Relaxed point defects in SnO2 (P42/mnm)

Each is one defect in a periodic cell, named by the atoms that it adds and removes. Nearby atoms may have rearranged, and its site needn't be the most stable one. Unless it was free, the lattice is the bulk crystal's, which may come from another functional.

Nb in place of one Sn atom (NbO48Sn23, charge +1), loosely relaxed in HSE06:
72
Lattice="9.52 0 0 0 9.52 0 0 0 9.6024" pbc="T T T"
O 8.615 0.905 1.532
O 0.907 8.615 1.533
O 3.827 0.918 1.594
Sn 2.39 2.389 1.604
Sn 7.125 2.396 1.598
O 0.92 3.827 1.594
O 5.678 3.844 1.599
O 3.844 5.676 1.599
O 8.602 5.694 1.594
Sn 2.396 7.125 1.598
Sn 7.132 7.131 1.603
O 5.695 8.602 1.594
Sn 0.001 0 3.211
Sn 4.761 0 3.196
O 1.446 1.445 3.186
O 6.231 1.449 3.192
O 3.3 3.298 3.204
O 8.072 3.289 3.192
Sn 0.001 4.76 3.196
Sn 4.761 4.76 3.204
O 1.45 6.23 3.192
O 6.222 6.222 3.203
O 3.291 8.07 3.192
O 8.076 8.075 3.186
O 3.834 0.919 4.799
O 8.597 0.923 4.8
Sn 2.375 2.374 4.8
Sn 7.139 2.382 4.8
O 0.921 3.834 4.799
O 5.685 3.837 4.8
O 3.837 5.683 4.8
O 8.601 5.686 4.799
Sn 2.383 7.138 4.8
Sn 7.147 7.146 4.8
O 0.925 8.597 4.8
O 5.687 8.601 4.799
Sn 0.001 0 6.389
Sn 4.761 0 6.403
O 1.446 1.445 6.413
O 6.23 1.45 6.407
O 3.3 3.299 6.396
O 8.072 3.29 6.407
Sn 0.001 4.76 6.403
Sn 4.761 4.76 6.396
O 1.45 6.23 6.407
O 6.222 6.222 6.396
O 3.291 8.071 6.407
O 8.076 8.074 6.413
O 3.827 0.918 8.006
Sn 2.389 2.388 7.995
Sn 7.126 2.395 8.001
O 0.919 3.826 8.006
O 5.678 3.844 8.001
O 3.844 5.676 8.001
O 8.603 5.693 8.006
Sn 2.396 7.125 8.001
Sn 7.133 7.132 7.996
O 5.695 8.602 8.006
O 8.615 0.905 8.065
O 0.907 8.614 8.067
Nb 0.001 0.001 9.601
Sn 4.761 0 9.601
O 1.424 1.424 9.601
O 6.218 1.462 9.601
O 3.297 3.295 9.601
O 8.06 3.302 9.601
Sn 0.001 4.76 9.601
Sn 4.761 4.76 9.601
O 1.463 6.218 9.601
O 6.225 6.225 9.601
O 3.304 8.058 9.601
O 8.097 8.096 9.601

Nb in place of one Sn atom (NbO48Sn23, atomic moments summing to 0.9 μB), loosely relaxed in HSE06:
72
Lattice="9.52 0 0 0 9.52 0 0 0 9.6024" pbc="T T T"
O 3.832 0.919 1.596
O 8.602 0.919 1.613
Sn 2.382 2.381 1.601
Sn 7.147 2.374 1.601
O 0.92 3.831 1.597
O 5.685 3.836 1.596
O 3.836 5.684 1.595
O 8.601 5.689 1.596
Sn 2.375 7.146 1.601
Sn 7.14 7.139 1.601
O 0.92 8.601 1.614
O 5.69 8.601 1.596
Sn 0.001 0 3.206
Sn 4.761 0 3.198
O 1.463 1.462 3.2
O 6.212 1.46 3.201
O 3.305 3.304 3.198
O 8.061 3.308 3.201
Sn 0.001 4.76 3.198
Sn 4.761 4.76 3.195
O 1.461 6.212 3.201
O 6.216 6.216 3.198
O 3.309 8.06 3.201
O 8.059 8.057 3.2
O 3.839 0.923 4.799
O 8.597 0.924 4.8
Sn 2.382 2.381 4.8
Sn 7.139 2.382 4.8
O 0.924 3.839 4.8
O 5.681 3.84 4.8
O 3.84 5.68 4.799
O 8.598 5.681 4.799
Sn 2.383 7.138 4.8
Sn 7.14 7.139 4.8
O 0.925 8.596 4.799
O 5.683 8.597 4.8
Sn 0.001 0 6.393
Sn 4.761 0 6.401
O 1.463 1.462 6.399
O 6.212 1.461 6.398
O 3.306 3.304 6.401
O 8.061 3.308 6.398
Sn 0.001 4.76 6.401
Sn 4.761 4.76 6.404
O 1.461 6.212 6.398
O 6.216 6.216 6.401
O 3.31 8.06 6.398
O 8.059 8.057 6.399
O 3.832 0.919 8.003
O 8.601 0.919 7.985
Sn 2.382 2.381 7.998
Sn 7.147 2.374 7.998
O 0.92 3.831 8.003
O 5.685 3.836 8.004
O 3.837 5.684 8.004
O 8.602 5.689 8.003
Sn 2.375 7.146 7.998
Sn 7.14 7.139 7.998
O 0.92 8.601 7.986
O 5.69 8.601 8.003
Nb 0.001 0 9.601
Sn 4.761 0 9.601
O 1.442 1.441 9.601
O 6.218 1.458 9.601
O 3.3 3.299 9.601
O 8.063 3.303 9.601
Sn 0.001 4.76 9.601
Sn 4.761 4.76 9.601
O 1.459 6.217 9.601
O 6.222 6.221 9.601
O 3.304 8.062 9.601
O 8.08 8.078 9.601

P in place of one Sn atom (O96PSn47, charge +1), relaxed in r2SCAN:
144
Lattice="-9.52 -9.52 0 9.52 -9.52 0 0 -9.52 9.6024" pbc="T T T"
O -1.469 -15.706 0
Sn -0.001 -14.266 0
O -3.301 -12.821 0
O 1.456 -12.822 0
O -6.186 -10.99 0
O -1.455 -10.975 0
O 3.302 -10.977 0
P -9.519 -9.519 0
Sn -4.746 -9.522 0
Sn 0 -9.52 0
Sn 4.746 -9.519 0
O -8.24 -8.24 0
O -3.302 -8.064 0
O 1.455 -8.065 0
O 6.186 -8.05 0
O -6.267 -6.268 0
O -1.456 -6.219 0
O 3.302 -6.219 0
Sn -4.76 -4.76 0
Sn 0.001 -4.774 0
Sn 4.76 -4.76 0
O -3.253 -3.253 0
O 1.469 -3.334 0
O -1.281 -1.281 0
O -0.831 -18.21 1.315
O -8.689 -10.351 1.314
Sn -2.367 -16.674 1.565
Sn 2.334 -16.706 1.584
O -3.828 -15.211 1.6
O 0.914 -15.225 1.587
O -0.919 -13.353 1.608
O 3.837 -13.358 1.591
O -5.692 -13.349 1.601
Sn -7.153 -11.887 1.565
Sn -2.378 -11.898 1.605
Sn 2.375 -11.895 1.605
Sn 7.187 -11.854 1.583
O -3.832 -10.439 1.608
O 0.922 -10.442 1.614
O 5.705 -10.433 1.587
O -5.705 -8.607 1.587
O -0.922 -8.598 1.614
O 3.833 -8.601 1.607
Sn -2.375 -7.145 1.605
Sn 2.378 -7.142 1.605
O -3.837 -5.683 1.591
O 0.919 -5.687 1.607
O -0.914 -3.816 1.587
Sn 0 -19.04 3.113
O -1.435 -20.476 3.184
O -3.244 -17.63 3.164
O 1.436 -17.604 3.184
O -1.41 -15.796 3.164
O -6.215 -15.735 3.201
O 3.291 -15.749 3.182
Sn -4.76 -14.28 3.19
Sn 0.007 -14.285 3.197
Sn 4.76 -14.28 3.201
O -8.11 -12.764 3.164
O -3.305 -12.825 3.201
O 1.457 -12.825 3.209
O 6.229 -12.811 3.182
O -1.454 -10.975 3.215
O 3.305 -10.977 3.209
O -6.276 -10.931 3.164
Sn -4.765 -9.514 3.197
Sn 0 -9.52 3.231
Sn 4.765 -9.527 3.197
O -3.305 -8.063 3.209
O 1.454 -8.066 3.215
O -1.457 -6.216 3.209
Sn -0.007 -4.755 3.197
O 0.918 -19.957 4.748
O -0.918 -18.123 4.748
Sn 2.371 -21.411 4.787
O -5.675 -18.108 4.799
O 3.845 -18.108 4.804
Sn -7.135 -16.656 4.804
Sn -2.371 -16.669 4.787
Sn 2.385 -16.656 4.798
O -8.588 -15.195 4.799
O -3.83 -15.209 4.793
O 0.932 -15.195 4.804
O 5.69 -15.209 4.809
O -5.689 -13.351 4.793
O -0.932 -13.366 4.799
O 3.831 -13.351 4.809
O 8.588 -13.366 4.804
Sn -2.385 -11.905 4.805
Sn 2.371 -11.891 4.815
Sn 7.135 -11.905 4.798
O -3.845 -10.452 4.799
O 5.675 -10.452 4.804
Sn -2.371 -7.149 4.815
O 0.918 -10.437 4.854
O -0.917 -8.603 4.854
Sn 0.007 -23.805 6.405
O 1.457 -22.345 6.393
O -1.454 -20.495 6.387
O 3.305 -20.497 6.393
Sn -4.765 -19.034 6.405
Sn 0 -19.04 6.372
Sn 4.765 -19.047 6.405
O -3.305 -17.583 6.393
O 1.454 -17.586 6.388
O 6.275 -17.63 6.438
O 8.11 -15.796 6.438
O -6.229 -15.749 6.42
O -1.457 -15.736 6.393
O 3.305 -15.735 6.402
Sn -4.76 -14.28 6.402
Sn -0.007 -14.275 6.405
Sn 4.76 -14.28 6.412
O -3.291 -12.811 6.421
O 1.41 -12.764 6.438
O 6.215 -12.825 6.402
O -1.436 -10.956 6.418
O 3.244 -10.931 6.438
O 1.436 -8.084 6.418
Sn 0 -9.52 6.49
O 0.914 -24.745 8.016
O -0.919 -22.873 7.995
O 3.837 -22.878 8.012
Sn -2.378 -21.418 7.998
Sn 2.375 -21.415 7.998
O -3.833 -19.959 7.995
O 0.922 -19.962 7.988
O 5.705 -19.953 8.016
O -5.705 -18.127 8.016
O -0.922 -18.118 7.989
O 3.832 -18.121 7.995
Sn -7.186 -16.706 8.019
Sn -2.375 -16.665 7.998
Sn 2.378 -16.663 7.998
Sn 7.154 -16.674 8.038
O -3.838 -15.203 8.012
O 0.919 -15.207 7.995
O 5.692 -15.211 8.002
O -0.914 -13.335 8.016
O 3.828 -13.349 8.002
Sn -2.333 -11.854 8.019
Sn 2.366 -11.887 8.038
O 8.689 -18.209 8.288
O 0.832 -10.35 8.288

P in place of one Sn atom (O48PSn23, charge +1), loosely relaxed in HSE06:
72
Lattice="9.52 0 0 0 9.52 0 0 0 9.6024" pbc="T T T"
O 8.691 0.829 1.321
O 0.829 8.693 1.319
O 3.812 0.903 1.593
Sn 2.331 2.33 1.59
Sn 7.157 2.364 1.567
O 0.905 3.812 1.593
O 5.685 3.836 1.59
O 3.837 5.683 1.589
O 8.617 5.708 1.593
Sn 2.365 7.156 1.567
Sn 7.192 7.192 1.59
O 5.709 8.618 1.593
Sn 0 0.001 3.145
Sn 4.761 0 3.192
O 1.435 1.434 3.196
O 6.278 1.415 3.171
O 8.106 3.242 3.171
O 3.289 3.287 3.183
Sn 0.001 4.76 3.192
Sn 4.761 4.76 3.191
O 6.233 6.233 3.183
O 1.415 6.278 3.17
O 3.243 8.105 3.17
O 8.087 8.086 3.196
O 3.859 0.938 4.8
O 8.611 0.91 4.8
Sn 2.389 2.389 4.8
Sn 7.158 2.363 4.8
O 5.694 3.828 4.8
O 0.939 3.859 4.799
O 3.828 5.693 4.799
O 8.583 5.661 4.8
Sn 7.132 7.131 4.799
Sn 2.364 7.157 4.799
O 0.911 8.611 4.799
O 5.663 8.582 4.8
Sn 4.761 0 6.407
O 1.435 1.434 6.404
O 6.278 1.415 6.429
O 8.106 3.242 6.429
O 3.289 3.287 6.416
Sn 0.001 4.76 6.407
Sn 4.761 4.76 6.409
O 6.233 6.233 6.416
O 1.416 6.278 6.429
O 3.243 8.105 6.428
O 8.088 8.085 6.403
Sn 0.002 0 6.455
O 3.812 0.903 8.007
Sn 2.33 2.329 8.009
Sn 7.157 2.364 8.033
O 0.904 3.812 8.007
O 5.684 3.837 8.01
O 3.837 5.683 8.009
O 8.618 5.707 8.007
Sn 2.365 7.156 8.032
Sn 7.192 7.191 8.01
O 5.709 8.617 8.007
O 8.692 0.828 8.279
O 0.831 8.691 8.278
P 0.002 0.002 9.601
Sn 4.761 0 9.601
O 1.278 1.278 9.601
O 6.187 1.478 9.601
O 3.239 3.238 9.601
O 8.044 3.333 9.601
Sn 0.001 4.76 9.601
Sn 4.761 4.76 9.601
O 1.478 6.187 9.601
O 6.282 6.282 9.601
O 3.334 8.042 9.601
O 8.242 8.24 9.601

P in place of one Sn atom (O48PSn23, atomic moments summing to 0.9 μB), loosely relaxed in HSE06:
72
Lattice="9.52 0 0 0 9.52 0 0 0 9.6024" pbc="T T T"
O 8.691 0.83 1.322
O 0.831 8.691 1.318
O 3.812 0.905 1.593
Sn 2.332 2.331 1.588
Sn 7.16 2.362 1.568
O 0.906 3.812 1.591
O 5.688 3.833 1.59
O 3.833 5.687 1.592
O 8.615 5.708 1.593
Sn 2.362 7.159 1.569
Sn 7.19 7.189 1.588
O 5.709 8.615 1.591
Sn 0.001 0 3.146
Sn 4.761 0 3.193
O 1.437 1.436 3.196
O 6.277 1.412 3.171
O 8.109 3.243 3.171
O 3.292 3.29 3.181
Sn 0.001 4.76 3.192
Sn 4.761 4.76 3.19
O 6.23 6.23 3.181
O 1.413 6.276 3.172
O 3.245 8.108 3.171
O 8.085 8.084 3.196
O 3.86 0.942 4.801
O 8.609 0.912 4.801
Sn 2.391 2.39 4.8
Sn 7.159 2.363 4.8
O 5.696 3.826 4.798
O 0.943 3.859 4.798
O 3.826 5.694 4.801
O 8.578 5.661 4.801
Sn 7.131 7.13 4.799
Sn 2.363 7.158 4.8
O 0.913 8.609 4.799
O 5.662 8.578 4.799
Sn 4.761 0 6.407
O 1.437 1.436 6.404
O 6.277 1.413 6.428
O 8.109 3.244 6.428
O 3.292 3.29 6.418
Sn 0.001 4.76 6.406
Sn 4.761 4.76 6.409
O 6.23 6.23 6.418
O 1.413 6.276 6.428
O 3.245 8.108 6.428
O 8.085 8.084 6.404
Sn 0.001 0 6.454
O 3.812 0.905 8.009
Sn 2.332 2.331 8.011
Sn 7.159 2.361 8.031
O 0.906 3.812 8.006
O 5.688 3.833 8.007
O 3.833 5.687 8.009
O 8.616 5.708 8.009
Sn 2.362 7.159 8.031
Sn 7.19 7.189 8.012
O 5.71 8.615 8.006
O 8.691 0.83 8.281
O 0.831 8.691 8.278
P 0.002 0.001 9.601
Sn 4.761 0 9.601
O 1.28 1.28 9.601
O 6.187 1.475 9.601
O 3.245 3.244 9.601
O 8.046 3.333 9.601
Sn 0.001 4.76 9.601
Sn 4.761 4.76 9.601
O 1.476 6.187 9.601
O 6.276 6.276 9.601
O 3.335 8.044 9.601
O 8.241 8.24 9.601

As in place of one Sn atom (AsO48Sn23, charge -1), loosely relaxed in r2SCAN:
72
Lattice="9.52 0 0 0 9.52 0 0 0 9.6024" pbc="T T T"
O 1.484 1.485 0
O 6.213 1.47 -0.001
O 8.062 8.061 -0.001
As 9.514 9.513 0.003
O 3.844 0.929 1.602
O 8.585 0.926 1.635
Sn 2.388 2.388 1.597
Sn 7.155 2.379 1.601
O 0.931 3.845 1.602
O 5.7 3.842 1.603
O 3.842 5.697 1.603
O 8.605 5.691 1.601
Sn 2.381 7.153 1.599
Sn 7.151 7.151 1.599
O 0.929 8.584 1.633
O 5.692 8.606 1.601
Sn 0.008 0.007 3.201
Sn 4.768 0.009 3.203
O 1.467 1.467 3.202
O 6.203 1.477 3.208
O 3.315 3.313 3.199
O 8.066 3.326 3.204
Sn 0.009 4.767 3.203
Sn 4.769 4.768 3.199
O 1.475 6.205 3.207
O 6.222 6.222 3.197
O 3.326 8.065 3.204
O 8.067 8.064 3.206
O 3.833 0.926 4.8
O 8.598 0.934 4.801
Sn 2.389 2.388 4.8
Sn 7.149 2.391 4.799
O 0.928 3.833 4.799
O 5.693 3.847 4.799
O 3.847 5.691 4.799
O 8.605 5.695 4.8
Sn 2.392 7.148 4.799
Sn 7.144 7.143 4.8
O 0.936 8.599 4.8
O 5.697 8.605 4.799
Sn 0.007 0.007 6.401
Sn 4.768 0.008 6.396
O 1.467 1.468 6.398
O 6.203 1.477 6.391
O 3.314 3.313 6.401
O 8.066 3.325 6.394
Sn 0.01 4.767 6.396
Sn 4.769 4.768 6.4
O 1.478 6.202 6.391
O 6.222 6.222 6.402
O 3.329 8.063 6.394
O 8.066 8.065 6.393
O 3.844 0.928 7.998
O 8.582 0.928 7.965
Sn 2.388 2.387 8.004
Sn 7.154 2.38 7.999
O 0.931 3.844 7.998
O 5.7 3.842 7.995
O 3.841 5.698 7.996
O 8.607 5.691 7.998
Sn 2.38 7.154 7.997
Sn 7.152 7.151 8.001
O 0.93 8.583 7.962
O 5.693 8.606 7.998
Sn 4.768 0.008 9.601
O 3.33 3.327 9.601
O 8.072 3.315 9.601
Sn 0.009 4.766 9.601
Sn 4.774 4.773 9.6
O 1.47 6.213 9.6
O 6.218 6.218 9.601
O 3.317 8.07 9.6

As in place of one Sn atom (AsO96Sn47, charge +1), relaxed in r2SCAN:
144
Lattice="-9.52 -9.52 0 9.52 -9.52 0 0 -9.52 9.6024" pbc="T T T"
O -1.463 -15.719 0
Sn 0.001 -14.271 0
O -3.303 -12.823 0
O 1.458 -12.825 0
O -6.198 -10.984 0
O -1.455 -10.975 0
O 3.306 -10.978 0
Sn -4.751 -9.519 0
Sn 0 -9.52 0
Sn 4.752 -9.521 0
O -8.181 -8.18 0
O -3.305 -8.062 0
O 1.455 -8.065 0
O 6.198 -8.056 0
O -6.256 -6.256 0
O -1.458 -6.214 0
O 3.303 -6.217 0
Sn -4.76 -4.76 0
Sn -0.001 -4.768 0
Sn 4.76 -4.76 0
O -3.264 -3.264 0
O 1.463 -3.321 0
O -1.339 -1.34 0
As 0 0 0
O -0.87 -18.171 1.42
O -8.65 -10.389 1.419
Sn -2.38 -16.66 1.578
Sn 2.355 -16.685 1.599
O -3.833 -15.206 1.601
O 0.919 -15.224 1.59
O -5.686 -13.354 1.602
O -0.92 -13.356 1.605
O 3.838 -13.358 1.592
Sn -7.139 -11.901 1.578
Sn -2.378 -11.898 1.602
Sn 2.377 -11.897 1.603
Sn 7.166 -11.875 1.598
O -3.835 -10.44 1.605
O 0.923 -10.443 1.61
O 5.704 -10.438 1.59
O -5.704 -8.602 1.59
O -0.923 -8.598 1.61
O 3.836 -8.6 1.605
Sn -2.376 -7.143 1.603
Sn 2.379 -7.141 1.602
O -3.837 -5.683 1.592
O 0.921 -5.684 1.605
O -0.918 -3.816 1.59
O -1.44 -20.481 3.189
Sn 0 -19.04 3.153
O -3.264 -17.615 3.174
O 1.44 -17.599 3.189
O -1.424 -15.776 3.174
O -6.215 -15.735 3.2
O 3.297 -15.744 3.191
Sn -4.76 -14.28 3.198
Sn 0.007 -14.284 3.198
Sn 4.76 -14.28 3.201
O -8.095 -12.784 3.174
O -3.305 -12.825 3.2
O 1.457 -12.825 3.207
O 6.224 -12.816 3.191
O -1.454 -10.975 3.209
O 3.306 -10.978 3.207
O -6.256 -10.945 3.174
Sn -4.764 -9.513 3.198
Sn 0 -9.52 3.22
Sn 4.764 -9.527 3.198
O -3.305 -8.062 3.207
O 1.455 -8.065 3.209
O -1.457 -6.215 3.206
Sn -0.007 -4.756 3.198
O 0.921 -19.961 4.763
O -5.68 -18.112 4.798
O -0.921 -18.119 4.763
O 3.84 -18.112 4.804
Sn -7.138 -16.658 4.802
Sn -2.375 -16.665 4.791
Sn 2.382 -16.658 4.801
O -8.592 -15.2 4.798
O -3.831 -15.208 4.797
O 0.928 -15.2 4.804
O 5.688 -15.208 4.805
O -5.688 -13.352 4.797
O -0.928 -13.36 4.798
O 3.832 -13.352 4.805
O 8.592 -13.36 4.804
Sn -7.145 -11.895 4.791
Sn -2.382 -11.902 4.802
Sn 2.375 -11.895 4.811
Sn 7.138 -11.902 4.801
O -3.839 -10.448 4.798
O 0.921 -10.441 4.839
O 5.681 -10.448 4.804
O -0.921 -8.599 4.839
Sn -2.375 -7.145 4.811
Sn 0.007 -23.804 6.404
O 1.458 -22.345 6.396
O -1.454 -20.495 6.393
O 3.306 -20.497 6.396
Sn -4.764 -19.033 6.404
Sn 0 -19.04 6.382
Sn 4.764 -19.047 6.404
O -3.305 -17.582 6.396
O 1.455 -17.585 6.393
O 6.256 -17.615 6.428
O 8.095 -15.776 6.428
O -6.224 -15.744 6.411
O -1.457 -15.735 6.396
O 3.305 -15.735 6.402
Sn -4.76 -14.28 6.402
Sn -0.007 -14.276 6.404
Sn 4.76 -14.28 6.405
O -3.296 -12.816 6.411
O 1.425 -12.783 6.429
O 6.215 -12.825 6.402
O -1.44 -10.961 6.413
O 3.264 -10.945 6.428
Sn 0 -9.52 6.45
O 1.44 -8.079 6.414
O 0.919 -24.744 8.012
O -0.92 -22.876 7.998
O 3.837 -22.878 8.01
Sn -2.378 -21.418 8.001
Sn 2.377 -21.417 8
O -3.836 -19.96 7.997
O 0.923 -19.962 7.992
O 5.704 -19.958 8.012
O -5.704 -18.122 8.012
O -0.922 -18.118 7.992
O 3.836 -18.12 7.997
Sn -7.165 -16.685 8.004
Sn -2.376 -16.663 8
Sn 2.379 -16.662 8.001
Sn 7.14 -16.659 8.024
O -3.837 -15.203 8.01
O 0.921 -15.204 7.997
O 5.687 -15.206 8.001
O 3.834 -13.354 8.001
O -0.918 -13.336 8.012
Sn -2.354 -11.875 8.004
Sn 2.381 -11.901 8.025
O 8.65 -18.171 8.183
O 0.871 -10.389 8.183

As in place of one Sn atom (AsO48Sn23, charge +1), relaxed in HSE06:
72
Lattice="9.52 0 0 0 9.52 0 0 0 9.6024" pbc="T T T"
As 0.001 0 0
O 8.654 0.865 1.424
O 0.867 8.656 1.423
O 3.82 0.911 1.594
Sn 2.354 2.353 1.6
Sn 7.141 2.379 1.578
O 0.913 3.821 1.594
O 5.681 3.841 1.593
O 3.841 5.679 1.592
O 8.609 5.699 1.594
Sn 2.38 7.141 1.578
Sn 7.168 7.167 1.6
O 5.701 8.609 1.594
Sn 0.001 0 3.172
Sn 4.761 0 3.195
O 1.441 1.442 3.195
O 6.26 1.429 3.179
O 3.295 3.294 3.191
O 8.093 3.26 3.179
Sn 0.001 4.76 3.195
Sn 4.761 4.76 3.197
O 6.227 6.227 3.192
O 1.429 6.26 3.179
O 3.262 8.091 3.179
O 8.08 8.079 3.196
O 3.852 0.933 4.799
O 8.606 0.914 4.8
Sn 2.385 2.384 4.799
Sn 7.15 2.37 4.8
O 5.691 3.831 4.8
O 0.934 3.851 4.8
O 3.831 5.689 4.8
O 8.587 5.669 4.799
Sn 2.372 7.149 4.8
Sn 7.137 7.136 4.8
O 0.917 8.606 4.799
O 5.67 8.587 4.8
Sn 0.001 0 6.426
Sn 4.761 0 6.404
O 1.442 1.441 6.404
O 6.26 1.429 6.421
O 3.296 3.294 6.407
O 8.092 3.26 6.421
Sn 0.001 4.76 6.404
Sn 4.761 4.76 6.403
O 6.226 6.226 6.407
O 1.429 6.26 6.42
O 3.262 8.091 6.42
O 8.081 8.079 6.404
O 3.82 0.91 8.005
Sn 2.354 2.353 7.999
Sn 7.142 2.379 8.022
O 0.913 3.821 8.005
O 5.681 3.84 8.007
O 3.84 5.68 8.007
O 8.609 5.699 8.005
Sn 2.38 7.141 8.021
Sn 7.168 7.167 7.999
O 5.701 8.609 8.005
O 8.655 0.863 8.176
O 0.867 8.656 8.176
Sn 4.761 0 9.601
O 1.339 1.34 9.601
O 6.199 1.471 9.601
O 3.259 3.257 9.601
O 8.052 3.32 9.601
Sn 0.001 4.76 9.601
Sn 4.761 4.76 9.601
O 1.471 6.2 9.601
O 6.263 6.263 9.601
O 3.323 8.049 9.601
O 8.182 8.18 9.6

As in place of one Sn atom (AsO48Sn23, charge -1), relaxed in HSE06:
72
Lattice="9.52 0 0 0 9.52 0 0 0 9.6024" pbc="T T T"
O 1.488 1.489 -0.001
O 8.059 8.057 0
As 9.516 9.516 0.003
O 3.85 0.929 1.602
O 8.588 0.93 1.634
Sn 2.385 2.385 1.592
Sn 7.157 2.377 1.602
O 5.698 3.843 1.603
O 0.93 3.85 1.602
O 3.843 5.696 1.604
O 8.606 5.688 1.601
Sn 2.378 7.155 1.601
Sn 7.152 7.152 1.595
O 0.932 8.588 1.631
O 5.688 8.606 1.601
Sn 0.008 0.007 3.193
Sn 4.768 0.008 3.201
O 1.472 1.471 3.202
O 6.207 1.476 3.208
O 3.312 3.31 3.197
O 8.063 3.324 3.207
Sn 0.008 4.767 3.201
Sn 4.768 4.767 3.197
O 1.474 6.209 3.208
O 6.224 6.224 3.197
O 3.324 8.063 3.207
O 8.064 8.061 3.206
O 3.84 0.926 4.8
O 8.604 0.93 4.8
Sn 2.388 2.387 4.8
Sn 7.15 2.386 4.8
O 0.928 3.84 4.799
O 5.69 3.848 4.799
O 3.848 5.688 4.799
O 8.607 5.692 4.8
Sn 2.387 7.149 4.799
Sn 7.146 7.145 4.8
O 0.932 8.604 4.8
O 5.693 8.607 4.799
Sn 0.008 0.007 6.41
Sn 4.768 0.007 6.398
O 1.471 1.472 6.397
O 6.207 1.475 6.39
O 3.312 3.31 6.402
O 8.064 3.323 6.392
Sn 0.009 4.767 6.398
Sn 4.767 4.767 6.402
O 1.477 6.205 6.39
O 6.224 6.224 6.403
O 3.327 8.06 6.392
O 8.062 8.062 6.394
O 3.85 0.928 7.997
O 8.586 0.932 7.967
Sn 2.385 2.384 8.008
Sn 7.156 2.377 7.997
O 0.93 3.849 7.997
O 5.698 3.843 7.995
O 3.843 5.696 7.996
O 8.607 5.687 7.998
Sn 2.378 7.156 7.996
Sn 7.153 7.152 8.004
O 0.934 8.586 7.964
O 5.689 8.606 7.998
Sn 4.767 0.007 9.601
O 6.214 1.472 9.601
O 3.329 3.327 9.601
O 8.066 3.316 9.601
Sn 0.008 4.766 9.601
Sn 4.771 4.77 9.601
O 1.472 6.214 9.6
O 6.216 6.216 9.601
O 3.318 8.064 9.6

Ta in place of one Sn atom (O96Sn47Ta, charge +1), relaxed in r2SCAN:
144
Lattice="-9.52 -9.52 0 9.52 -9.52 0 0 -9.52 9.6024" pbc="T T T"
O -1.454 -15.738 0
Sn 0 -14.274 0
O -3.306 -12.826 0
O 1.459 -12.829 0
O -6.217 -10.975 0
O -1.456 -10.977 0
O 3.309 -10.979 0
Sn -4.754 -9.521 0
Sn 0 -9.52 0
Sn 4.754 -9.52 0
O -8.102 -8.102 0
O -3.309 -8.061 0
O 1.456 -8.064 0
O 6.217 -8.065 0
O -6.224 -6.224 0
O -1.459 -6.211 0
O 3.306 -6.214 0
Sn -4.76 -4.76 0
Sn 0.001 -4.766 0
Sn 4.76 -4.76 0
O -3.296 -3.296 0
O 1.454 -3.303 0
O -1.418 -1.418 0
Ta 0 0 0
O -0.909 -18.133 1.528
O -8.612 -10.428 1.528
Sn 2.388 -16.652 1.605
Sn -2.394 -16.646 1.597
O -3.838 -15.201 1.602
O 0.921 -15.221 1.594
O -5.682 -13.358 1.602
O -0.926 -13.36 1.602
O 3.837 -13.357 1.599
Sn -7.126 -11.914 1.598
Sn -2.381 -11.901 1.6
Sn 2.38 -11.9 1.6
Sn 7.132 -11.908 1.604
O -3.84 -10.445 1.602
O 0.925 -10.445 1.6
O 5.701 -10.44 1.594
O -5.701 -8.6 1.594
O -0.925 -8.595 1.601
O 3.84 -8.594 1.602
Sn -2.38 -7.14 1.6
Sn 2.381 -7.139 1.6
O -3.837 -5.683 1.599
O 0.926 -5.68 1.602
O -0.92 -3.82 1.594
O -1.443 -20.484 3.184
Sn 0 -19.04 3.214
O -3.287 -17.597 3.192
O 1.444 -17.596 3.184
O -1.443 -15.753 3.191
O -6.215 -15.735 3.201
O 3.301 -15.739 3.205
Sn -4.76 -14.28 3.204
Sn 0.003 -14.282 3.2
Sn 4.76 -14.28 3.201
O -8.077 -12.807 3.192
O -3.305 -12.825 3.201
O 1.457 -12.828 3.201
O 6.219 -12.821 3.205
O -6.233 -10.963 3.192
O -1.454 -10.974 3.201
O 3.308 -10.977 3.201
Sn -4.762 -9.517 3.2
Sn 0 -9.52 3.197
Sn 4.762 -9.523 3.2
O -3.308 -8.063 3.201
O 1.454 -8.066 3.201
O -1.457 -6.213 3.201
Sn -0.003 -4.758 3.2
O -0.924 -22.873 4.801
Sn -2.377 -21.417 4.804
O -3.833 -19.964 4.801
O 0.925 -19.965 4.798
O -0.925 -18.115 4.797
O 3.832 -18.117 4.801
Sn -2.381 -16.659 4.801
Sn 2.377 -16.663 4.804
O -3.834 -15.205 4.801
O 0.924 -15.207 4.801
O 5.686 -15.205 4.801
O -5.685 -13.355 4.801
O -0.924 -13.353 4.801
O 3.835 -13.354 4.801
Sn -7.139 -11.901 4.801
Sn -2.377 -11.897 4.798
Sn 2.381 -11.901 4.801
O -3.832 -10.443 4.801
O 0.925 -10.445 4.805
O -0.925 -8.595 4.805
O 3.833 -8.596 4.801
Sn -2.381 -7.139 4.801
Sn 2.377 -7.143 4.798
O 0.924 -5.687 4.801
Sn 0.003 -23.802 6.402
O 1.457 -22.347 6.402
O -1.454 -20.494 6.401
O 3.308 -20.497 6.401
Sn -4.761 -19.037 6.402
Sn 0 -19.04 6.406
Sn 4.762 -19.043 6.402
O -3.308 -17.583 6.401
O 1.454 -17.586 6.401
O 6.233 -17.597 6.411
O 8.077 -15.753 6.411
O -6.219 -15.739 6.398
O -1.457 -15.733 6.401
O 3.305 -15.736 6.401
Sn -4.76 -14.28 6.401
Sn -0.003 -14.278 6.402
Sn 4.76 -14.28 6.398
O -3.301 -12.821 6.398
O 1.443 -12.807 6.411
O 6.215 -12.825 6.401
O -1.444 -10.964 6.419
O 3.287 -10.963 6.411
Sn 0 -9.52 6.389
O 1.444 -8.076 6.419
O 0.92 -24.74 8.009
O -0.926 -22.88 8
O 3.837 -22.878 8.004
Sn -2.381 -21.421 8.003
Sn 2.38 -21.42 8.002
O -3.84 -19.965 8
O 0.925 -19.965 8.002
O 5.701 -19.96 8.009
O -5.701 -18.12 8.009
O -0.925 -18.115 8.002
O 3.84 -18.115 8
Sn -7.132 -16.652 7.998
Sn -2.38 -16.66 8.002
Sn 2.381 -16.659 8.003
Sn 7.126 -16.646 8.005
O -3.837 -15.203 8.003
O 0.926 -15.2 8
O 5.682 -15.201 8.001
O 3.838 -13.358 8.001
O -0.92 -13.34 8.009
Sn -2.388 -11.908 7.998
Sn 2.394 -11.913 8.005
O 8.612 -18.132 8.074
O 0.909 -10.427 8.074
